Relaxed point defects in Ag2Al2TeSe3 (C2)

Each is one defect in a periodic cell, named by the atoms that it adds and removes. Nearby atoms may have rearranged, and its site needn't be the most stable one. Unless it was free, the lattice is the bulk crystal's, which may come from another functional.

One Se vacancy (Ag12Al12Se17Te6, charge +2), loosely relaxed in r2SCAN+rVV10:
47
Lattice="3.4372 -9.0194 5.4303 3.4372 9.0194 5.4303 -5.6992 0 10.8705" pbc="T T T"
Se 1.142 -4.464 3.806
Ag -1.258 -0.462 5.037
Te 3.312 4.608 5.338
Te 3.397 -7.288 5.456
Te 3.004 -1.147 5.47
Ag 1.551 -3.432 6.224
Al 3.662 -5.134 6.795
Ag 1.446 3.31 6.843
Se -0.396 -1.66 7.12
Al 4.043 0.154 7.515
Al 3.917 6.048 7.469
Se 2.064 1.287 8.23
Se 2.036 7.386 8.176
Se 2.115 -4.631 8.459
Al 0.065 -5.904 8.745
Al 0.085 0.047 8.754
Al 0.031 6.196 8.818
Se -1.654 1.612 9.233
Se 4.665 -1.311 9.287
Se -1.754 -4.498 9.372
Ag -3.622 0.155 10.108
Ag 2.514 3.125 10.077
Ag 2.71 -2.733 10.217
Te 0.746 -7.25 10.854
Te 0.534 -1.28 10.938
Te 0.468 4.712 10.915
Ag -1.466 -3.071 11.609
Ag 4.806 -0.05 11.645
Ag -1.554 2.886 11.562
Se -3.472 -1.433 12.273
Se 2.961 1.703 12.337
Se 2.806 -4.233 12.441
Al 1.181 0.252 12.946
Al 1.123 -5.831 12.995
Al 1.098 6.053 13.059
Se -0.872 1.327 13.585
Se -0.841 -4.626 13.653
Se -0.775 7.402 13.668
Al -1.982 -0.722 13.939
Al -2.769 -5.978 14.106
Al -2.771 6.164 14.129
Se 1.692 -1.269 14.752
Ag -0.529 -2.574 15.397
Ag -0.278 2.957 15.61
Ag 2.262 -0.05 17.038
Se 0.104 -4.177 17.598
Se 0.17 1.527 17.762

One Se vacancy (Ag12Al12Se17Te6, charge -2), loosely relaxed in r2SCAN+rVV10:
47
Lattice="3.4372 -9.0194 5.4303 3.4372 9.0194 5.4303 -5.6992 0 10.8705" pbc="T T T"
Se 1.14 1.569 3.833
Se 1.165 -4.318 3.948
Ag -0.879 0.061 4.832
Te 3.385 4.779 5.426
Te 3.222 -1.432 5.544
Te 3.416 -6.994 5.658
Ag 1.321 2.99 6.068
Ag 1.39 -3.897 6.971
Se -0.445 -1.456 6.987
Al 3.93 0.108 7.549
Al 3.945 6.143 7.572
Al 3.954 -5.405 7.904
Se 2.014 7.466 8.149
Se 2.013 1.451 8.15
Al 0.01 -5.462 8.347
Al 0.092 0.101 8.729
Al 0.079 6.151 8.72
Se -1.757 1.575 9.23
Se 4.503 -1.418 9.309
Ag 2.774 -3.804 9.448
Ag 2.707 2.998 10.234
Ag -3.84 0.157 10.318
Te 0.624 -7.002 10.613
Te 0.772 -1.446 10.736
Te 0.637 4.779 10.859
Ag -1.375 -3.024 11.474
Ag 4.926 0.076 11.479
Ag -1.281 2.885 11.514
Se 2.862 -4.319 12.348
Se -3.357 -1.442 12.412
Se 2.852 1.52 12.441
Se -3.114 4.627 12.447
Al 1.113 -5.863 12.904
Al 1.101 -0.005 12.91
Al 1.059 6.249 13.007
Se -0.838 -4.612 13.575
Se -0.848 1.251 13.574
Se -0.832 7.632 13.575
Al -2.724 6.254 14.147
Al -2.795 -5.856 14.241
Al -2.814 0.025 14.243
Se 1.667 -1.451 14.748
Se 1.422 4.615 14.707
Ag -0.406 2.874 15.64
Ag -0.326 -3.015 15.684
Ag 2.174 0.164 16.828
Se 0.085 1.574 17.92

One Se vacancy (Ag12Al12Se17Te6, charge +1, atomic moments summing to 0.5 μB), relaxed in r2SCAN+rVV10:
47
Lattice="3.4372 -9.0194 5.4303 3.4372 9.0194 5.4303 -5.6992 0 10.8705" pbc="T T T"
Se 1.153 -4.439 3.804
Ag -1.136 -0.46 4.966
Te 3.287 4.577 5.323
Te 2.9 -1.008 5.386
Te 3.385 -7.254 5.46
Ag 1.654 -3.304 6.252
Al 3.644 -5.059 6.754
Ag 1.407 3.246 6.806
Se -0.404 -1.637 7.132
Al 3.92 6.03 7.432
Al 3.99 0.115 7.455
Se 2.02 7.347 8.14
Se 2.072 1.302 8.279
Se 2.1 -4.631 8.45
Al 0.051 -5.901 8.766
Al 0.095 0.056 8.777
Al 0.021 6.208 8.846
Se -1.658 1.616 9.237
Se 4.662 -1.303 9.266
Se -1.751 -4.476 9.417
Ag -3.632 0.16 10.1
Ag 2.558 3.132 10.109
Ag 2.725 -2.746 10.218
Te 0.806 -7.283 10.844
Te 0.554 -1.285 10.95
Te 0.501 4.713 10.928
Ag -1.559 -2.947 11.65
Ag 4.817 -0.038 11.634
Ag -1.48 2.857 11.586
Se -3.621 -1.329 12.304
Se 2.949 1.689 12.373
Se 2.8 -4.236 12.469
Al 1.109 -5.845 12.987
Al 1.147 0.243 12.996
Al 1.107 6.054 13.08
Se -0.864 -4.662 13.602
Se -0.909 1.29 13.585
Se -0.777 7.399 13.665
Al -1.752 -0.996 13.792
Al -2.791 -5.985 14.095
Al -2.772 6.163 14.135
Se 1.718 -1.267 14.804
Ag -0.541 -2.655 15.482
Ag -0.293 2.928 15.556
Ag 2.246 0.016 17.073
Se 0.131 -4.22 17.632
Se 0.126 1.527 17.76

One Se vacancy (Ag12Al12Se17Te6, charge -1, atomic moments summing to 0.5 μB), relaxed in r2SCAN+rVV10:
47
Lattice="3.4372 -9.0194 5.4303 3.4372 9.0194 5.4303 -5.6992 0 10.8705" pbc="T T T"
Se 1.078 1.635 3.837
Se 1.173 -4.318 3.993
Ag -0.839 -0.016 4.849
Te 3.212 -1.381 5.513
Te 3.405 -7.071 5.616
Ag 1.354 3.026 6.081
Ag 1.451 -3.895 6.971
Se -0.394 -1.529 6.995
Al 3.917 0.099 7.552
Al 3.957 6.153 7.603
Al 3.866 -5.482 7.778
Se 2.011 1.453 8.142
Se 2.011 7.461 8.146
Al 0.113 -5.545 8.499
Al 0.106 0.093 8.724
Al 0.064 6.16 8.691
Se -1.754 1.56 9.213
Se 4.452 -1.489 9.301
Ag 2.684 -3.795 9.43
Ag 2.667 3.029 10.203
Ag -3.794 0.109 10.296
Te 0.639 -7.095 10.663
Te 0.791 -1.388 10.768
Te 0.573 4.761 10.841
Ag -1.361 -2.964 11.506
Ag 4.891 0.013 11.459
Ag -1.39 2.912 11.507
Se 2.85 -4.317 12.302
Se -3.359 -1.409 12.445
Se 2.915 1.601 12.432
Se -3.238 4.649 12.442
Al 1.112 -5.861 12.912
Al 1.117 0.089 12.919
Al 1.071 6.216 12.982
Se -0.839 -4.607 13.574
Se -0.848 1.332 13.576
Se -0.828 7.58 13.578
Al -2.794 -5.857 14.236
Al -2.823 0.11 14.236
Al -2.732 6.227 14.174
Se 1.67 -1.414 14.716
Se 1.557 4.633 14.717
Ag -0.335 -2.962 15.649
Ag -0.302 2.907 15.646
Te -2.251 4.766 16.316
Ag 2.119 0.108 16.86
Se 0.079 1.561 17.934

One Te vacancy (Ag12Al12Se18Te5, charge +2), relaxed in r2SCAN+rVV10:
47
Lattice="3.4372 -9.0194 5.4303 3.4372 9.0194 5.4303 -5.6992 0 10.8705" pbc="T T T"
Se 0.936 1.374 3.741
Ag -0.964 -0.168 4.957
Ag 1.325 3.026 5.746
Ag 1.426 -2.999 5.923
Se -0.449 -1.496 7.105
Al 3.866 0.188 7.537
Al 3.869 6.216 7.585
Se 1.968 -4.555 8.035
Se 1.944 1.52 7.985
Se 1.964 7.484 8.202
Al 4.097 -5.462 8.399
Al 0.076 0.19 8.741
Al 0.065 6.124 8.741
Al 0.08 -5.861 8.76
Se 4.552 -1.388 9.229
Se 4.504 4.539 9.186
Se -1.77 -4.439 9.321
Se -1.768 1.637 9.319
Ag 2.521 2.919 10.122
Ag 2.632 -3.047 10.153
Ag -3.202 -0.378 10.169
Te 0.598 -7.263 10.86
Te 0.593 -1.243 10.862
Te 0.595 4.725 10.863
Ag -1.474 -3.016 11.566
Ag 4.39 -0.361 11.559
Ag -1.337 2.93 11.605
Se 2.943 -4.438 12.414
Se 2.938 1.634 12.415
Se -3.396 -1.376 12.508
Se -3.323 4.54 12.555
Al 1.093 -5.862 12.969
Al 1.098 0.183 12.99
Al 1.106 6.122 12.991
Al -2.923 -5.467 13.338
Se -0.791 7.49 13.52
Se -0.797 -4.546 13.673
Se -0.769 1.518 13.738
Al -2.69 0.192 14.2
Al -2.694 6.224 14.15
Se 1.616 -1.501 14.63
Ag -0.257 -3.024 15.807
Ag -0.148 3.011 15.982
Te -2.255 -1.255 16.301
Te -2.254 4.794 16.3
Ag 2.149 -0.154 16.761
Se 0.241 1.371 17.995

One Te vacancy (Ag12Al12Se18Te5, charge -2), loosely relaxed in r2SCAN+rVV10:
47
Lattice="3.4372 -9.0194 5.4303 3.4372 9.0194 5.4303 -5.6992 0 10.8705" pbc="T T T"
Se 1.165 -4.455 3.838
Se 1.23 1.587 4.061
Ag -0.792 -0.069 4.618
Ag 1.427 -3.166 6.177
Ag 1.418 3.063 6.28
Se -0.522 -1.485 6.942
Al 4.233 -6.173 7.44
Al 3.967 0.082 7.521
Al 3.972 6.165 7.593
Se 1.962 7.399 8.028
Se 2.185 -4.832 8.085
Se 1.974 1.309 8.198
Al 0.161 -5.934 8.717
Al -0.014 0.039 8.742
Al 0.123 6.083 8.777
Se -1.924 1.44 9.24
Se -1.613 -4.411 9.302
Se 4.635 -1.271 9.41
Ag 2.693 -3.03 9.97
Ag 2.739 2.921 10.227
Ag 5.231 1.156 10.627
Te 0.596 -7.357 10.856
Te 0.573 -1.416 10.856
Te 0.523 4.573 10.89
Ag -1.752 2.815 11.512
Ag -1.585 -2.994 11.776
Se -3.516 -1.252 12.339
Se 2.829 -4.396 12.419
Se 3.096 1.441 12.452
Al 1.067 -5.931 12.988
Al 1.185 0.034 12.962
Al 1.074 6.092 12.973
Se -0.789 1.307 13.528
Se -0.953 -4.812 13.634
Se -0.689 7.494 13.774
Al -2.772 0.068 14.203
Al -2.879 -6.287 14.343
Al -2.678 6.265 14.254
Se 1.727 -1.468 14.771
Ag -0.207 3.047 15.443
Ag -0.189 -3.183 15.58
Ag -1.168 -7.385 16.175
Te -2.236 -1.407 16.298
Te -2.223 4.732 16.328
Ag 1.986 -0.092 17.116
Se -0.017 1.586 17.676
Se 0.109 -4.3 18.002

One Te vacancy (Ag12Al12Se18Te5, charge +1, atomic moments summing to 0.5 μB), relaxed in r2SCAN+rVV10:
47
Lattice="3.4372 -9.0194 5.4303 3.4372 9.0194 5.4303 -5.6992 0 10.8705" pbc="T T T"
Se 0.945 1.427 3.668
Ag -0.882 -0.079 4.931
Ag 1.319 3.01 5.783
Ag 1.402 -2.985 5.863
Se -0.459 -1.476 7.07
Al 3.892 0.21 7.526
Al 3.856 6.202 7.602
Se 1.928 -4.603 7.935
Se 1.939 1.493 8.007
Se 1.958 7.491 8.215
Al 0.081 -5.864 8.73
Al 4.117 -5.252 8.65
Al 0.087 0.143 8.76
Al 0.06 6.133 8.76
Se 4.556 -1.396 9.204
Se 4.498 4.524 9.164
Se -1.759 -4.436 9.291
Se -1.753 1.593 9.326
Ag 2.699 -3.156 10.077
Ag 2.543 2.914 10.131
Ag -3.201 -0.421 10.182
Te 0.599 -7.247 10.861
Te 0.592 -1.344 10.861
Te 0.597 4.708 10.864
Ag 4.382 -0.405 11.543
Ag -1.528 -3.131 11.643
Ag -1.355 2.922 11.595
Se 2.93 -4.433 12.444
Se 2.922 1.592 12.407
Se -3.393 -1.386 12.528
Se -3.315 4.523 12.572
Al 1.094 -5.866 13
Al 1.088 0.136 12.973
Al 1.112 6.13 12.974
Al -2.945 -5.253 13.075
Se -0.787 7.497 13.505
Se -0.766 1.49 13.719
Se -0.756 -4.595 13.776
Al -2.681 6.207 14.132
Al -2.719 0.212 14.209
Se 1.628 -1.479 14.668
Ag -0.236 -3.006 15.864
Ag -0.141 2.989 15.949
Te -2.257 -1.24 16.301
Te -2.255 4.793 16.3
Ag 2.062 -0.056 16.789
Se 0.23 1.422 18.08

One Te vacancy (Ag12Al12Se18Te5, charge -1, atomic moments summing to 0.5 μB), relaxed in r2SCAN+rVV10:
47
Lattice="3.4372 -9.0194 5.4303 3.4372 9.0194 5.4303 -5.6992 0 10.8705" pbc="T T T"
Se 1.182 -4.469 3.886
Se 1.187 1.568 3.938
Ag -0.814 -0.087 4.621
Ag 1.396 -3.08 6.183
Ag 1.386 2.993 6.214
Se -0.566 -1.454 6.967
Al 4.088 -6.106 7.426
Al 3.938 0.083 7.546
Al 3.975 6.118 7.578
Se 1.988 7.375 8.023
Se 2.137 -4.767 8.094
Se 1.939 1.317 8.197
Al 0.143 -5.938 8.728
Al -0.038 0.041 8.78
Al 0.134 6.076 8.764
Se -1.638 -4.432 9.305
Se -1.986 1.448 9.279
Se 4.667 -1.25 9.431
Ag 2.732 -3.008 10.033
Ag 2.76 2.882 10.24
Ag 5.378 1.163 10.758
Te 0.592 -7.364 10.864
Te 0.579 -1.419 10.864
Te 0.569 4.576 10.877
Ag -1.66 2.885 11.487
Ag -1.594 -2.991 11.712
Se -3.525 -1.272 12.319
Se 2.84 -4.422 12.423
Se 3.142 1.434 12.445
Al 1.058 -5.926 12.99
Al 1.199 0.039 12.95
Al 1.058 6.079 12.979
Se -0.776 1.319 13.518
Se -0.941 -4.763 13.625
Se -0.748 7.435 13.75
Al -2.759 0.062 14.166
Al -2.718 6.191 14.242
Al -2.814 -6.206 14.36
Se 1.757 -1.451 14.761
Ag -0.191 -3.097 15.545
Ag -0.193 2.988 15.495
Ag -1.058 -7.404 16.141
Te -2.248 -1.368 16.298
Te -2.241 4.667 16.32
Ag 1.991 -0.098 17.115
Se 0 1.577 17.784
Se 0.056 -4.353 17.922

One Te vacancy (Ag12Al12Se18Te5, charge -3, atomic moments summing to 0.5 μB), relaxed in r2SCAN+rVV10:
47
Lattice="3.4372 -9.0194 5.4303 3.4372 9.0194 5.4303 -5.6992 0 10.8705" pbc="T T T"
Se 1.215 -4.521 3.764
Se 1.156 1.547 4.062
Ag -0.831 -0.116 4.675
Te 3.439 4.759 5.439
Ag 1.436 -3.26 6.095
Ag 1.435 3.03 6.246
Se -0.504 -1.548 6.945
Al 3.915 -6.346 7.392
Al 4.015 0.093 7.529
Al 3.965 6.152 7.596
Se 1.947 7.377 8.059
Se 2.114 -4.733 8.198
Se 2.033 1.327 8.187
Al 0.108 -5.9 8.748
Al 0.043 0.057 8.682
Al 0.11 6.052 8.773
Se -1.871 1.445 9.174
Se -1.685 -4.405 9.323
Se 4.735 -1.167 9.442
Ag 2.763 -2.873 9.983
Ag 2.8 2.905 10.265
Ag -4.36 1.679 10.643
Te 0.59 -1.338 10.849
Te 0.575 -7.353 10.855
Te 0.522 4.521 10.879
Ag 5.527 1.534 11.031
Ag -1.793 2.798 11.492
Ag -1.565 -2.901 11.699
Se -3.542 -1.243 12.346
Se 2.86 -4.395 12.381
Se 3.062 1.453 12.51
Al 1.075 -5.897 12.957
Al 1.146 0.06 13.014
Al 1.054 6.066 12.954
Se -0.92 -4.711 13.527
Se -0.853 1.307 13.541
Se -0.74 7.425 13.714
Al -2.821 0.058 14.227
Al -2.769 6.217 14.182
Al -2.708 -6.348 14.324
Se 1.691 -1.526 14.765
Ag -0.274 3.041 15.456
Ag -0.214 -3.276 15.648
Te -2.238 -1.419 16.321
Ag 1.991 -0.134 17.068
Se 0.026 1.574 17.654
Se -0.037 -4.451 18.025

One Al vacancy (Ag12Al11Se18Te6, charge -3), loosely relaxed in r2SCAN+rVV10:
47
Lattice="3.4372 -9.0194 5.4303 3.4372 9.0194 5.4303 -5.6992 0 10.8705" pbc="T T T"
Se 1.106 1.626 3.684
Se 1.145 -4.405 3.806
Ag -0.656 0.073 4.742
Te 3.346 4.767 5.413
Te 3.476 -7.025 5.582
Ag 1.403 2.794 5.963
Ag 1.413 -3.134 6.224
Se -0.52 -1.374 7.01
Al 3.948 0.081 7.536
Al 3.951 6.153 7.513
Se 2.043 -4.768 8.109
Se 2.015 7.457 8.127
Se 2.031 1.409 8.159
Al 0.109 6.141 8.713
Al 0.084 -5.763 8.757
Al 0.07 0.161 8.761
Se 4.55 -1.41 9.298
Se -1.723 1.631 9.341
Ag 2.517 -3.129 10.014
Ag -3.895 0.138 10.225
Ag 2.711 2.97 10.222
Te 0.589 -7.29 10.863
Te 0.625 -1.283 10.861
Te 0.647 4.741 10.86
Ag 5.03 0.109 11.438
Ag -1.435 -3.014 11.555
Ag -1.513 3.146 11.636
Se 2.951 -4.434 12.411
Se -3.37 -1.402 12.428
Se 2.922 1.587 12.5
Al 1.117 -5.881 12.987
Al 1.098 0.146 12.996
Al 1.102 6.184 12.996
Se -0.831 -4.621 13.568
Se -0.877 1.344 13.561
Se -0.798 7.483 13.628
Al -2.762 6.144 14.062
Al -2.745 -5.988 14.229
Al -2.879 0.122 14.269
Se 1.707 -1.437 14.71
Se 1.594 4.607 14.738
Ag -0.389 2.979 15.572
Ag -0.106 -3.14 15.73
Te -2.239 -1.377 16.309
Ag 2.003 -0.017 16.984
Se 0.026 1.59 17.822
Se -0.027 -4.431 17.957

One Al vacancy (Ag12Al11Se18Te6, charge -2, atomic moments summing to 0.7 μB), relaxed in r2SCAN+rVV10:
47
Lattice="3.4372 -9.0194 5.4303 3.4372 9.0194 5.4303 -5.6992 0 10.8705" pbc="T T T"
Se 1.103 1.652 3.655
Se 1.121 -4.376 3.846
Ag -0.627 0.09 4.753
Te 3.354 4.736 5.414
Te 3.439 -7.076 5.642
Ag 1.391 2.775 5.965
Ag 1.398 -3.038 6.214
Se -0.545 -1.361 7.006
Al 3.944 0.094 7.546
Al 3.942 6.147 7.513
Se 2.043 -4.778 8.008
Se 2.025 7.457 8.149
Se 2.014 1.405 8.164
Al 0.092 -5.802 8.726
Al 0.105 6.146 8.712
Al 0.057 0.148 8.772
Se 4.562 -1.42 9.301
Se -1.743 1.634 9.343
Ag 2.58 -3.171 9.981
Ag 2.685 2.97 10.215
Ag -3.826 0.108 10.251
Te 0.632 -1.329 10.848
Te 0.601 -7.287 10.852
Te 0.64 4.745 10.861
Ag 4.981 0.045 11.457
Ag -1.461 -3.015 11.556
Ag -1.503 3.153 11.63
Se 2.945 -4.431 12.402
Se -3.38 -1.389 12.44
Se 2.92 1.569 12.468
Al 1.107 -5.872 12.979
Al 1.094 0.126 12.981
Al 1.093 6.177 12.998
Se -0.839 -4.604 13.586
Se -0.861 1.362 13.557
Se -0.817 7.474 13.638
Al -2.765 6.103 14.063
Al -2.77 -5.917 14.259
Al -2.864 0.157 14.267
Se 1.719 -1.419 14.717
Se 1.629 4.601 14.731
Ag -0.345 2.965 15.595
Ag -0.103 -3.102 15.712
Te -2.222 -1.341 16.299
Ag 2.013 -0.009 16.992
Se -0.041 -4.438 17.916
Se 0.049 1.599 17.891

One interstitial Se atom (Ag12Al12Se19Te6, charge -2), relaxed in r2SCAN+rVV10:
49
Lattice="3.4372 -9.0194 5.4303 3.4372 9.0194 5.4303 -5.6992 0 10.8705" pbc="T T T"
Se 1.049 -4.298 3.861
Se 1.092 1.547 3.976
Ag -0.845 -0.079 4.644
Te 3.302 -7.28 5.449
Te 3.167 -1.365 5.387
Te 3.35 4.682 5.368
Ag 1.3 -3.212 6.271
Ag 1.511 2.882 6.348
Se -0.538 -1.415 6.904
Al 4.556 -0.24 7.341
Al 3.959 6.146 7.423
Al 3.907 -6.011 7.648
Se 2.297 1.162 8.106
Se 2.01 7.37 8.066
Se 1.978 -4.74 8.255
Al 0.22 0.148 8.569
Al 0.016 6.152 8.586
Al 0.033 -6.066 8.672
Se -1.496 1.753 9.142
Se -1.667 -4.539 9.216
Se 4.526 -1.508 9.389
Ag 2.37 3.133 9.825
Ag 2.466 -2.93 10.17
Ag -3.504 0.531 10.238
Te 0.356 -1.287 10.713
Te 0.505 -7.445 10.837
Te 0.422 4.834 10.848
Ag -1.624 -3.116 11.514
Ag 4.699 -0.043 11.555
Ag -1.515 2.904 11.582
Se 2.825 1.702 12.171
Se 2.953 -4.45 12.275
Se -3.423 -1.304 12.392
Se -3.461 4.398 12.526
Al 1.102 0.138 12.74
Al 1.098 -5.856 12.824
Al 1.138 6.155 13.017
Se -0.805 -4.574 13.575
Se -0.825 1.347 13.593
Al -2.691 6.269 14.012
Al -2.818 -5.735 14.243
Al -2.805 0.105 14.201
Se 1.738 -1.354 14.383
Se -0.375 7.163 14.489
Ag -0.261 3.031 15.583
Ag -0.407 -3.07 15.656
Se 0.847 -1.472 17.413
Se 0.145 1.821 17.912
Ag 2.491 0.353 18.311

One interstitial Se atom (Ag12Al12Se19Te6, charge -1, atomic moments summing to 0.7 μB), relaxed in r2SCAN+rVV10:
49
Lattice="3.4372 -9.0194 5.4303 3.4372 9.0194 5.4303 -5.6992 0 10.8705" pbc="T T T"
Se 1.057 -4.287 3.848
Se 1.109 1.52 3.924
Ag -0.877 -0.028 4.66
Te 3.375 4.689 5.334
Te 3.3 -7.301 5.434
Te 3.208 -1.388 5.39
Ag 1.535 2.863 6.248
Ag 1.316 -3.217 6.263
Se -0.511 -1.415 6.89
Al 4.366 -0.136 7.444
Al 3.959 6.145 7.403
Al 3.917 -6.01 7.608
Se 2.267 1.206 8.104
Se 2.034 7.371 8.091
Se 1.988 -4.75 8.245
Al 0.214 0.117 8.593
Al 0.07 6.109 8.591
Al 0.02 -6.033 8.695
Se -1.68 -4.487 9.232
Se -1.503 1.717 9.158
Se 4.484 -1.501 9.431
Ag 2.444 3.124 9.897
Ag 2.462 -2.987 10.182
Ag -3.493 0.494 10.286
Te 0.391 -1.308 10.738
Te 0.438 4.787 10.848
Te 0.476 -7.425 10.86
Ag -1.57 -3.139 11.555
Ag 4.693 -0.041 11.603
Ag -1.503 2.86 11.597
Se 2.819 1.689 12.221
Se 2.991 -4.482 12.283
Se -3.392 -1.344 12.346
Al 1.132 -5.86 12.848
Al 1.109 0.111 12.776
Al 1.156 6.147 12.973
Se -0.781 -4.586 13.61
Se -0.811 1.323 13.616
Al -2.787 6.234 14.005
Al -2.792 0.073 14.164
Al -2.813 -5.727 14.26
Se -0.475 7.242 14.284
Se 1.805 -1.375 14.429
Ag -0.264 -2.944 15.563
Ag -0.238 3.027 15.571
Se 0.687 -1.39 17.432
Se -0.016 -4.6 17.88
Se 0.108 1.836 17.925
Ag 2.381 0.394 18.31

One interstitial Te atom (Ag12Al12Se18Te7, charge -2), loosely relaxed in r2SCAN+rVV10:
49
Lattice="3.4372 -9.0194 5.4303 3.4372 9.0194 5.4303 -5.6992 0 10.8705" pbc="T T T"
Se 1.173 -4.299 3.957
Se 0.976 1.369 4.053
Ag -1.148 -0.072 4.693
Te 3.359 -7.276 5.512
Ag 1.481 2.974 6.104
Ag 1.582 -2.88 6.211
Se -0.64 -1.547 6.789
Al 4.113 0.01 7.549
Al 4.009 6.164 7.565
Al 3.826 -6.067 7.78
Se 2.079 1.195 7.972
Se 1.979 7.323 8.062
Se 1.916 -4.691 8.173
Al 0.015 0.037 8.436
Al -0.005 6.039 8.487
Al -0.074 -5.948 8.578
Se -1.482 1.822 8.978
Se 4.667 -1.477 9.322
Se -3.595 -1.623 9.361
Ag 2.655 2.997 9.767
Ag 2.497 -2.822 10.004
Ag -3.311 0.785 10.483
Te 0.333 -1.269 10.625
Te 0.632 4.585 10.607
Te 0.228 -7.399 10.745
Ag -1.669 -3.113 11.352
Ag 4.771 -0.077 11.538
Ag -1.573 3.059 11.482
Se 2.9 -4.438 12.07
Se 2.878 1.659 12.13
Se -3.369 -1.313 12.583
Al 1.05 -5.84 12.659
Al 1.08 0.179 12.654
Al 0.71 6.283 12.785
Se -3.456 4.295 12.901
Se -0.826 -4.558 13.509
Se -0.854 1.397 13.512
Se 1.653 -1.465 14.167
Al -2.4 6.324 14.236
Al -2.762 -5.784 14.261
Al -2.738 0.104 14.347
Se 1.595 4.546 14.436
Ag -0.171 2.927 15.597
Ag -0.062 -3.774 15.873
Te -1.932 -1.425 16.278
Te -2.187 4.69 16.357
Te 1.721 -2.012 17.261
Se 0.096 1.69 17.976
Ag 2.342 0.359 18.586

One interstitial Te atom (Ag12Al12Se18Te7, charge -1, atomic moments summing to 0.7 μB), relaxed in r2SCAN+rVV10:
49
Lattice="3.4372 -9.0194 5.4303 3.4372 9.0194 5.4303 -5.6992 0 10.8705" pbc="T T T"
Se 1.123 -4.316 3.915
Se 1.027 1.466 3.902
Ag -1.09 0.057 4.687
Te 3.403 4.609 5.444
Te 3.331 -7.26 5.462
Ag 1.415 2.86 6.121
Ag 1.491 -2.94 6.175
Se -0.634 -1.488 6.774
Al 3.959 6.121 7.505
Al 3.939 -5.948 7.633
Al 4.074 0.088 7.599
Se 2 -4.65 8.129
Se 2.024 1.243 8.086
Se 2.004 7.334 8.113
Al 0.054 -5.989 8.503
Al -0.014 0.032 8.498
Al 0.047 5.996 8.507
Se -1.76 1.651 8.962
Se 4.636 -1.528 9.264
Ag 2.629 3.018 9.925
Ag 2.469 -2.836 10.051
Te 0.522 4.559 10.646
Te 0.228 -7.347 10.701
Te 0.288 -1.313 10.683
Ag -3.393 0.5 10.814
Ag -1.671 -3.317 11.256
Ag -1.554 2.807 11.409
Ag 4.837 -0.188 11.496
Se 2.898 -4.47 12.114
Se 2.925 1.527 12.141
Se -3.371 4.438 12.527
Se -3.278 -1.45 12.628
Al 1.01 -5.821 12.658
Al 1.05 0.147 12.703
Al 0.809 6.233 12.764
Se -0.839 -4.529 13.511
Ag -0.916 -8.459 13.559
Se -0.816 1.421 13.576
Al -2.514 6.181 14.125
Al -2.783 -5.758 14.221
Se 1.72 -1.48 14.271
Al -2.727 0.134 14.303
Se 1.68 4.48 14.324
Se -0.253 7.15 14.798
Ag -0.049 -3.099 15.635
Ag -0.103 3.043 15.673
Te -2.095 -1.32 16.343
Te 1.901 -1.61 17.384
Se 0.131 1.672 17.973

One interstitial Al atom (Ag12Al13Se18Te6, charge +3), relaxed in r2SCAN+rVV10:
49
Lattice="3.4372 -9.0194 5.4303 3.4372 9.0194 5.4303 -5.6992 0 10.8705" pbc="T T T"
Se 1.119 -4.366 3.921
Se 1.081 1.473 3.941
Ag -0.903 -0.158 4.74
Te 3.401 -7.402 5.393
Te 3.425 4.663 5.452
Ag 1.529 -2.895 6.05
Ag 1.38 2.959 6.114
Se -0.466 -1.464 6.974
Al 3.682 -2.932 7.517
Al 3.947 6.118 7.547
Al 3.953 -6.14 7.566
Al 3.985 0.356 7.568
Se 1.996 7.354 8.117
Se 2.07 -4.696 8.152
Se 1.99 1.448 8.171
Al 0.079 0.103 8.712
Al 0.035 6.15 8.741
Al -0.14 -5.882 8.784
Se 4.538 -1.423 9.227
Se -1.81 1.478 9.184
Se -1.781 -4.308 9.349
Ag 2.5 3.182 10.081
Ag -3.693 -0.103 10.21
Ag 2.557 -3.108 10.27
Te 0.645 -7.27 10.797
Te 0.611 -1.285 10.838
Te 0.414 4.752 10.892
Ag -1.226 2.656 11.397
Ag -1.339 -3.04 11.629
Ag 4.78 0.211 11.933
Se -3.35 -1.495 12.408
Se 2.766 1.766 12.352
Se 2.924 -4.453 12.471
Al 1.082 0.157 12.937
Al 1.095 -5.897 12.959
Al 1.096 6.158 12.955
Se -0.824 7.487 13.515
Se -0.806 -4.618 13.634
Se -0.888 1.386 13.618
Al -2.843 0.109 14.044
Al -2.764 -5.824 14.237
Al -2.597 6.156 14.278
Se 1.776 -1.282 14.707
Ag -0.016 -3.002 15.483
Ag -0.211 3.015 15.561
Te -2.04 -1.188 16.31
Ag 1.998 0.105 16.961
Se -0.099 -4.352 17.929
Se 0.113 1.717 17.874

One interstitial Al atom (Ag12Al13Se18Te6, charge +2, atomic moments summing to 0.6 μB), relaxed in r2SCAN+rVV10:
49
Lattice="3.4372 -9.0194 5.4303 3.4372 9.0194 5.4303 -5.6992 0 10.8705" pbc="T T T"
Se 1.133 -4.377 3.922
Se 1.095 1.511 3.926
Ag -0.873 -0.094 4.753
Te 3.438 4.666 5.499
Ag 1.509 -2.894 6.052
Ag 1.361 2.97 6.136
Se -0.478 -1.453 6.982
Al 4.001 0.319 7.542
Al 3.894 -6.1 7.586
Al 3.607 -2.865 7.599
Al 3.966 6.146 7.578
Se 2.008 7.396 8.13
Se 1.949 -4.814 8.174
Se 2.007 1.427 8.167
Al 0.09 0.099 8.718
Al 0.041 6.17 8.711
Al -0.108 -6.004 8.815
Se -1.767 1.521 9.207
Se -1.761 -4.391 9.334
Se 4.671 -1.309 9.317
Ag 2.622 -3.088 10.138
Ag 2.55 3.11 10.108
Ag -3.639 -0.087 10.196
Te 0.606 -1.331 10.817
Te 0.506 4.772 10.847
Te 0.548 -7.376 10.886
Ag -1.344 2.882 11.367
Ag -1.377 -3.066 11.603
Ag 4.829 0.159 11.787
Se 2.898 -4.419 12.419
Se -3.338 -1.458 12.423
Se 2.793 1.673 12.359
Al 1.095 -5.897 12.95
Al 1.058 0.129 12.91
Al 1.136 6.119 12.97
Se -0.858 1.475 13.489
Se -0.787 -4.592 13.645
Se -0.785 7.431 13.554
Al -2.78 0.196 14.026
Al -2.743 -5.819 14.218
Al -2.6 6.159 14.325
Se 1.7 -1.347 14.679
Ag -0.238 2.981 15.549
Ag -0.153 -3 15.619
Te -2.107 -1.102 16.228
Te -2.233 -7.364 16.257
Ag 1.913 -0.051 16.986
Se 0.122 1.706 17.863
Se -0.103 -4.343 18.002
